Relaxed crystal structures

Sr5CaAl2O8F2 (Fmm2), relaxed in r2SCAN:
{"group": "Fmm2", "cell": {"a": 9.514, "b": 11.077, "c": 9.41}, "sites": [["Sr", "4a", 0, 0, 0], ["Sr", "8b", 0.25, 0.25, 0.0903], ["Sr", "8d", 0.1678, 0, 0.3359], ["Ca", "4a", 0, 0, 0.6623], ["Al", "8c", 0, 0.2498, 0.3366], ["O", "8c", 0, 0.1472, 0.483], ["O", "8c", 0, 0.1466, 0.1934], ["O", "16e", 0.1418, 0.1472, 0.8325], ["F", "8d", 0.2442, 0, 0.5871]]}

LiAlSi4O10 (P2), relaxed in r2SCAN:
{"group": "P2", "cell": {"a": 5.922, "b": 5.148, "c": 7.652, "beta": 113.87}, "sites": [["Li", "1c", 0.5, 0.72, 0], ["Al", "1c", 0.5, 0.2191, 0], ["Si", "2e", 0.9975, 0.5066, 0.2896], ["Si", "2e", 0.2978, -0.0026, 0.2897], ["O", "1b", 0, 0.5279, 0.5], ["O", "1d", 0.5, 0.9248, 0.5], ["O", "2e", 0.1911, 0.2858, 0.2902], ["O", "2e", 0.0784, 0.7845, 0.2334], ["O", "2e", 0.7249, 0.4424, 0.1333], ["O", "2e", 0.4203, 0.9946, 0.1366]]}

Al2SiO4F2 (Cm), relaxed in r2SCAN:
{"group": "Cm", "cell": {"a": 4.811, "b": 8.416, "c": 4.673, "beta": 112.48}, "sites": [["Al", "4b", 0, 0.3354, 0], ["Si", "2a", 0.133, 0, 0.3522], ["O", "2a", 0.7615, 0, 0.2241], ["O", "4b", 0.2384, 0.1589, 0.2148], ["O", "2a", 0.2944, 0, 0.7289], ["F", "4b", 0.725, 0.1935, 0.7676]]}

Be2AlSi2O7F (P312), relaxed in r2SCAN:
{"group": "P312", "cell": {"a": 4.663, "c": 6.51}, "sites": [["Al", "1a", 0, 0, 0], ["Si", "2h", "1/3", "2/3", 0.2558], ["Be", "2i", "2/3", "1/3", 0.2534], ["O", "6l", 0.3349, 0.9993, 0.1753], ["O", "1d", "1/3", "2/3", 0.5], ["F", "1f", "2/3", "1/3", 0.5]]}

Al2Si2O5F4 (P1), relaxed in r2SCAN:
{"group": "P1", "cell": {"a": 4.924, "b": 5.001, "c": 6.911, "alpha": 106.09, "beta": 79.21, "gamma": 119.92}, "sites": [["Al", "1a", 0.333, 0.667, 0], ["Al", "1a", 0.6582, 0.3167, 0.0003], ["Si", "1a", 0.3503, 0.1355, 0.4199], ["Si", "1a", 0.6644, 0.8556, 0.5829], ["O", "1a", 0.3761, 0.0497, 0.1705], ["O", "1a", 0.6154, 0.9343, 0.8315], ["O", "1a", 0.4143, 0.4945, 0.4986], ["O", "1a", 0.0115, 0.9033, 0.5077], ["O", "1a", 0.6107, 0.093, 0.4986], ["F", "1a", 0.9904, 0.4227, 0.1462], ["F", "1a", 0.6234, 0.6702, 0.137], ["F", "1a", 0.0009, 0.5597, 0.8539], ["F", "1a", 0.3696, 0.3149, 0.8627]]}

Al2Si4O9F4 (C2), relaxed in r2SCAN:
{"group": "C2", "cell": {"a": 5.001, "b": 8.599, "c": 10.988, "beta": 98.98}, "sites": [["Al", "2a", 0, 0.333, 0], ["Al", "2a", 0, 0.6694, 0], ["Si", "4c", 0.9066, 0.1772, 0.2536], ["Si", "4c", 0.946, 0.8441, 0.3531], ["O", "4c", 0.8395, 0.197, 0.1027], ["O", "4c", 0.0152, 1.0052, 0.29], ["O", "4c", 0.1322, 0.3016, 0.3093], ["O", "4c", 0.6358, 0.2077, 0.3127], ["O", "2b", 0, 0.864, 0.5], ["F", "4c", 0.4071, 0.0041, 0.0885], ["F", "4c", 0.8367, 0.813, 0.0865]]}

Al2Si4O11 (P1), relaxed in r2SCAN:
{"group": "P1", "cell": {"a": 4.743, "b": 4.742, "c": 10.811, "alpha": 78.59, "beta": 101.34, "gamma": 120.33}, "sites": [["Al", "1a", 0.333, 0.667, 0], ["Al", "1a", 0.6661, 0.334, 0], ["Si", "1a", 0.0454, 0.9556, 0.1522], ["Si", "1a", 0.954, 0.046, 0.8479], ["Si", "1a", 0.0476, 0.753, 0.4484], ["Si", "1a", 0.7511, 0.0487, 0.5517], ["O", "1a", 0.3573, 0.971, 0.0989], ["O", "1a", 0.0291, 0.2993, 0.0988], ["O", "1a", 0.7001, 0.6419, 0.0992], ["O", "1a", 0.6418, 0.03, 0.9012], ["O", "1a", 0.9699, 0.7018, 0.9011], ["O", "1a", 0.2991, 0.3591, 0.901], ["O", "1a", 0.0962, 0.917, 0.3041], ["O", "1a", 0.9141, 0.0967, 0.696], ["O", "1a", -0.0383, 0.3753, 0.4595], ["O", "1a", 0.3737, 0.9631, 0.5405], ["O", "1a", 0.75, 0.7514, 0.5002]]}

Al2Si3O8F2 (P1), relaxed in r2SCAN:
{"group": "P1", "cell": {"a": 4.885, "b": 4.853, "c": 8.683, "alpha": 93.63, "beta": 95.54, "gamma": 119.78}, "sites": [["Al", "1a", 0.333, 0.667, 0], ["Al", "1a", 0.6765, 0.3371, -0.0005], ["Si", "1a", 0.9519, 0.9566, 0.8245], ["Si", "1a", 0.0991, 0.4451, 0.3241], ["Si", "1a", 0.8107, 0.8132, 0.4521], ["O", "1a", 0.0464, 0.438, 0.1343], ["O", "1a", 0.653, 0.9741, 0.8887], ["O", "1a", 0.2892, 0.2921, 0.889], ["O", "1a", 0.9716, 0.6521, 0.8887], ["O", "1a", 0.8977, 0.9083, 0.6386], ["O", "1a", 0.0523, 0.1097, 0.3693], ["O", "1a", 0.4502, 0.7277, 0.3996], ["O", "1a", 0.8463, 0.5081, 0.4032], ["F", "1a", 0.4335, 0.0389, 0.1169], ["F", "1a", 0.6492, 0.6464, 0.1142]]}
